Relaxed crystal structures

RbBi3O4I2 (Amm2), relaxed in r2SCAN:
{"group": "Amm2", "cell": {"a": 5.755, "b": 5.734, "c": 14.506}, "sites": [["Rb", "2a", 0, 0, 0], ["Bi", "2a", 0, 0, 0.3013], ["Bi", "2b", 0.5, 0, 0.4475], ["Bi", "2b", 0.5, 0, 0.8006], ["O", "8f", 0.2646, 0.2353, 0.373], ["I", "2a", 0, 0, 0.6584], ["I", "2b", 0.5, 0, 0.1428]]}

Bi2HfO4Te (P4/mmm), relaxed in r2SCAN:
{"group": "P4/mmm", "cell": {"a": 3.78, "c": 9.172}, "sites": [["Bi", "2g", 0, 0, 0.2774], ["Hf", "1c", 0.5, 0.5, 0], ["O", "4i", 0, 0.5, 0.1341], ["Te", "1d", 0.5, 0.5, 0.5]]}

Bi2WO6 (Fmm2), relaxed in r2SCAN:
{"group": "Fmm2", "cell": {"a": 5.504, "b": 16.42, "c": 5.566}, "sites": [["W", "4a", 0, 0, 0.95], ["Bi", "8c", 0, 0.3267, 0.0045], ["O", "8c", 0, 0.1117, 0.8814], ["O", "8d", 0.2488, 0, 0.1568], ["O", "8b", 0.25, 0.25, 0.2027]]}

Bi2NiHfO6 (R3), relaxed in r2SCAN:
{"group": "R3", "cell": {"a": 5.698, "c": 14.212}, "sites": [["Bi", "3a", 0, 0, 0], ["Bi", "3a", 0, 0, 0.5033], ["Ni", "3a", 0, 0, 0.2164], ["Hf", "3a", 0, 0, 0.7207], ["O", "9b", 0.4291, 0.0267, 0.9508], ["O", "9b", 0.9792, 0.5644, 0.4522]]}

Lu2BiO2 (I4/mmm), relaxed in r2SCAN:
{"group": "I4/mmm", "cell": {"a": 3.791, "c": 13.223}, "sites": [["Lu", "4e", 0, 0, 0.3313], ["O", "4d", 0, 0.5, 0.25], ["Bi", "2a", 0, 0, 0]]}

Lu4BiO4I (Cmmm), relaxed in r2SCAN:
{"group": "Cmmm", "cell": {"a": 5.488, "b": 12.353, "c": 5.495}, "sites": [["Bi", "2a", 0, 0, 0], ["I", "2c", 0.5, 0, 0.5], ["Lu", "4i", 0, 0.3314, 0], ["Lu", "4j", 0, 0.1639, 0.5], ["O", "8m", 0.25, 0.25, 0.2549]]}

LuBiHfO2 (I4mm), relaxed in r2SCAN:
{"group": "I4mm", "cell": {"a": 3.765, "c": 12.075}, "sites": [["Bi", "2a", 0, 0, 0], ["Hf", "2a", 0, 0, 0.6554], ["Lu", "2a", 0, 0, 0.3383], ["O", "4b", 0, 0.5, 0.2381]]}

Lu4BiO4Br (Cmmm), relaxed in r2SCAN:
{"group": "Cmmm", "cell": {"a": 5.431, "b": 12.231, "c": 5.445}, "sites": [["Bi", "2a", 0, 0, 0], ["Br", "2c", 0.5, 0, 0.5], ["Lu", "4i", 0, 0.3335, 0], ["Lu", "4j", 0, 0.1619, 0.5], ["O", "8m", 0.25, 0.25, 0.2552]]}

Lu3BiO3 (Imm2), relaxed in r2SCAN:
{"group": "Imm2", "cell": {"a": 4.04, "b": 10.393, "c": 6.233}, "sites": [["Lu", "2a", 0, 0, 0], ["Lu", "4d", 0, 0.314, 0.7828], ["O", "2b", 0, 0.5, 0.5996], ["O", "4d", 0, 0.2026, 0.0895], ["Bi", "2a", 0, 0, 0.5393]]}
